Relaxed surfaces of Y4Pd3Al16 (P4/mmm)

Miller indices refer to the conventional cell with roughly a = 6.1 Å, c = 11.1 Å. A slab's termination, or an adsorbate's site, needn't be the most stable one. Unless it was free, the lattice is the bulk crystal's, which may come from another functional.

A (001) slab (16 Al, 3 Pd and 4 Y atoms), relaxed in PBEsol with the first 6 atoms held:
23
Lattice="6.1238 0 0 0 6.1238 0 0 0 24.3155" pbc="T T F"
Pd 3.062 0 11.109
Pd 0 3.062 11.109
Al 1.564 1.564 12.48
Al 4.56 1.564 12.48
Al 1.564 4.56 12.48
Al 4.56 4.56 12.48
Y 3.062 0 7.655
Y 0 3.062 7.655
Al 0 0 7.934
Al 3.062 3.062 7.976
Al 1.52 1.52 9.745
Al 4.604 1.52 9.745
Al 1.52 4.604 9.745
Al 4.604 4.604 9.745
Al 0 0 14.066
Al 3.062 3.062 14.505
Y 3.062 0 14.642
Y 0 3.062 14.642
Pd 0 0 16.423
Al 1.708 1.708 16.844
Al 4.416 1.708 16.844
Al 1.708 4.416 16.844
Al 4.416 4.416 16.844

A (101) slab (64 Al, 12 Pd and 16 Y atoms), relaxed in PBEsol:
92
Lattice="12.2476 0 0 0 12.6881 0 0 0 26.0267" pbc="T T F"
Pd 0 0.142 8.134
Pd 0 5.956 8.075
Al 1.96 4.462 8.251
Al 10.287 4.462 8.251
Al 0 2.59 8.461
Al 4.776 4.16 8.498
Al 7.472 4.16 8.498
Y 3.003 1.727 8.621
Y 9.245 1.727 8.621
Al 6.124 1.769 8.718
Al 1.965 11.576 8.847
Al 10.282 11.576 8.847
Al 4.696 11.863 8.904
Al 7.552 11.863 8.904
Y 0 9.207 9.097
Al 3.11 9.179 9.265
Al 9.138 9.179 9.265
Y 6.124 9.29 9.509
Al 1.696 6.764 9.64
Al 10.552 6.764 9.64
Al 4.72 6.74 9.704
Al 7.528 6.74 9.704
Pd 3.244 4.865 10.469
Pd 9.004 4.865 10.469
Y 0 0.41 10.935
Al 1.535 3.024 10.884
Al 10.712 3.024 10.884
Al 4.661 2.856 11.033
Al 7.587 2.856 11.033
Al 3.053 0.428 11.317
Al 9.194 0.428 11.317
Al 1.623 10.521 11.392
Al 10.624 10.521 11.392
Al 4.271 10.614 11.361
Al 7.976 10.614 11.361
Y 6.124 0.261 11.503
Al 0 7.537 11.709
Al 6.124 7.528 12.024
Y 3.082 7.904 12.113
Y 9.165 7.904 12.113
Al 1.623 5.329 12.346
Al 10.625 5.329 12.346
Al 4.633 5.296 12.528
Al 7.614 5.296 12.528
Pd 0 3.457 12.894
Pd 6.124 9.857 12.915
Pd 6.124 3.32 13.133
Pd 0 9.608 13.112
Al 1.49 1.48 13.498
Al 10.757 1.48 13.498
Al 4.501 1.448 13.68
Al 7.747 1.448 13.68
Y 3.042 11.561 13.914
Y 9.206 11.561 13.914
Al 0 11.937 14.003
Al 6.124 11.928 14.318
Y 0 6.516 14.524
Al 4.501 8.944 14.634
Al 7.747 8.944 14.634
Al 3.071 6.349 14.709
Al 9.177 6.349 14.709
Al 1.852 8.851 14.666
Al 10.395 8.851 14.666
Al 1.463 3.921 14.994
Al 10.784 3.921 14.994
Al 4.588 3.753 15.143
Al 7.659 3.753 15.143
Y 6.124 6.367 15.092
Pd 2.88 1.912 15.558
Pd 9.368 1.912 15.558
Al 1.404 0.037 16.322
Al 10.844 0.037 16.322
Al 4.428 0.012 16.387
Al 7.819 0.012 16.387
Y 0 10.175 16.518
Al 3.014 10.286 16.762
Al 9.234 10.286 16.762
Y 6.124 10.258 16.93
Al 1.428 7.602 17.123
Al 10.82 7.602 17.123
Al 4.159 7.889 17.179
Al 8.089 7.889 17.179
Al 0 5.008 17.309
Y 3.121 5.05 17.406
Y 9.126 5.05 17.406
Al 1.348 2.616 17.528
Al 10.9 2.616 17.528
Al 6.124 4.187 17.565
Al 4.164 2.315 17.776
Al 8.084 2.315 17.776
Pd 6.124 6.634 17.893
Pd 6.124 0.82 17.952

A (203) slab (80 Al, 15 Pd and 20 Y atoms), relaxed in PBEsol with the first 36 atoms held:
115
Lattice="6.1238 0 0 0 28.8349 0 0 0 26.3414" pbc="T T F"
Pd 0 21.032 11.611
Al 0 2.726 12.37
Al 1.564 0.441 12.51
Al 4.56 0.441 12.51
Al 1.564 14.9 12.459
Al 4.56 14.9 12.459
Y 3.062 3.047 12.635
Al 1.749 5.778 12.623
Al 4.375 5.778 12.623
Al 3.062 17.393 12.576
Y 0 17.465 12.635
Pd 3.062 12.848 12.791
Pd 0 27.265 12.791
Y 0 8.23 12.947
Y 3.062 22.648 12.947
Al 3.062 8.302 13.007
Al 1.749 19.917 12.959
Al 4.375 19.917 12.959
Al 1.564 10.795 13.124
Al 4.56 10.795 13.124
Al 1.564 25.254 13.073
Al 4.56 25.254 13.073
Al 0 22.969 13.213
Pd 0 4.663 13.971
Al 0 15.193 14.73
Al 1.564 27.367 14.819
Al 4.56 27.367 14.819
Al 3.062 1.024 14.936
Al 1.564 12.907 14.87
Al 4.56 12.907 14.87
Y 0 1.096 14.995
Y 3.062 15.514 14.995
Al 1.749 18.244 14.983
Al 4.375 18.244 14.983
Pd 0 10.897 15.151
Pd 3.062 25.314 15.151
Al 1.762 9.741 7.649
Al 4.362 9.741 7.649
Al 0 6.453 7.653
Al 1.468 18.591 7.719
Al 4.656 18.591 7.719
Al 1.655 4.214 7.811
Al 4.469 4.214 7.811
Al 3.062 21.319 7.814
Y 3.062 6.909 7.897
Y 0 21.22 7.996
Al 1.621 23.843 8.013
Al 4.502 23.843 8.013
Al 1.511 0.269 8.245
Al 4.613 0.269 8.245
Pd 0 2.312 8.244
Al 3.062 12.248 8.162
Al 1.536 14.686 8.238
Al 4.588 14.686 8.238
Pd 3.062 16.722 8.227
Y 3.062 26.535 8.247
Y 0 12.095 8.298
Al 0 26.647 8.258
Pd 0 8.581 9.063
Al 1.599 2.362 10.088
Al 4.525 2.362 10.088
Al 1.513 16.756 10.111
Al 4.611 16.756 10.111
Al 0 19.059 10.062
Al 3.062 4.926 10.22
Al 1.757 22.179 10.214
Al 4.367 22.179 10.214
Y 3.062 19.421 10.294
Y 0 4.938 10.361
Pd 3.062 0.323 10.464
Al 1.702 7.459 10.525
Al 4.422 7.459 10.525
Pd 0 14.748 10.481
Y 3.062 10.151 10.553
Y 0 24.567 10.627
Al 3.062 24.673 10.63
Al 1.595 12.787 10.679
Al 4.529 12.787 10.679
Al 1.487 27.183 10.693
Al 4.636 27.183 10.693
Al 0 10.431 10.803
Y 0 20.712 15.219
Al 1.753 3.555 15.348
Al 4.371 3.555 15.348
Y 3.062 6.301 15.255
Al 3.062 20.763 15.355
Al 0 6.638 15.519
Al 1.528 8.928 15.47
Al 4.596 8.928 15.47
Al 1.59 23.287 15.487
Al 4.534 23.287 15.487
Pd 0 17.113 16.386
Al 0 27.485 17.184
Al 1.546 11.01 17.346
Al 4.578 11.01 17.346
Y 0 13.595 17.27
Pd 0 23.301 17.346
Pd 3.062 8.975 17.365
Al 3.062 13.446 17.397
Al 1.591 25.286 17.361
Al 4.533 25.286 17.361
Y 3.062 27.987 17.376
Al 1.772 2.019 17.527
Al 4.352 2.019 17.527
Y 0 4.497 17.609
Y 3.062 18.762 17.644
Al 3.062 4.516 17.742
Al 1.655 21.426 17.779
Al 4.469 21.426 17.779
Al 1.474 7.105 17.865
Al 4.65 7.105 17.865
Al 1.751 15.969 17.866
Al 4.373 15.969 17.866
Al 0 19.173 17.908
Pd 0 0.707 18.345

A (110) slab (48 Al, 9 Pd and 12 Y atoms), relaxed in PBEsol with the first 23 atoms held:
69
Lattice="8.6604 0 0 0 11.1124 0 0 0 26.4337" pbc="T T F"
Pd 0 0 11.98
Al 2.473 0 11.98
Al 6.187 0 11.98
Al 4.33 2.19 11.98
Al 0 2.513 11.98
Al 2.212 4.186 11.98
Al 6.448 4.186 11.98
Al 2.212 6.927 11.98
Al 6.448 6.927 11.98
Al 0 8.599 11.98
Al 4.33 8.922 11.98
Al 4.33 0 13.837
Y 2.165 2.097 14.145
Y 6.495 2.097 14.145
Al 4.33 4.186 14.098
Pd 2.165 5.556 14.145
Pd 6.495 5.556 14.145
Al 4.33 6.927 14.098
Y 2.165 9.015 14.145
Y 6.495 9.015 14.145
Al 0 4.186 14.192
Al 0 6.927 14.192
Al 0 0 14.454
Al 1.882 0 7.44
Al 6.778 0 7.44
Al 4.33 2.481 7.54
Al 4.33 8.632 7.54
Al 2.134 4.204 7.594
Al 6.526 4.204 7.594
Al 2.134 6.908 7.594
Al 6.526 6.908 7.594
Al 0 2.237 7.653
Al 0 8.875 7.653
Pd 4.33 0 7.84
Al 0 0 9.424
Al 0 4.176 9.733
Al 0 6.936 9.733
Y 2.196 2.078 9.79
Y 6.465 2.078 9.79
Al 4.33 4.183 9.768
Al 4.33 6.93 9.768
Y 2.196 9.034 9.79
Y 6.465 9.034 9.79
Pd 2.167 5.556 9.854
Pd 6.493 5.556 9.854
Al 4.33 0 10.181
Pd 4.33 0 16.275
Al 4.33 2.481 16.316
Al 2.134 4.177 16.306
Al 6.526 4.177 16.306
Al 2.134 6.936 16.306
Al 6.526 6.936 16.306
Al 4.33 8.631 16.316
Al 1.851 0 16.366
Al 6.809 0 16.366
Al 0 2.147 16.361
Al 0 8.965 16.361
Al 0 0 18.348
Pd 2.147 5.556 18.343
Pd 6.514 5.556 18.343
Al 0 4.185 18.366
Al 0 6.927 18.366
Y 2.213 2.118 18.47
Y 6.448 2.118 18.47
Al 4.33 4.229 18.472
Al 4.33 6.883 18.472
Y 2.213 8.995 18.47
Y 6.448 8.995 18.47
Al 4.33 0 18.83
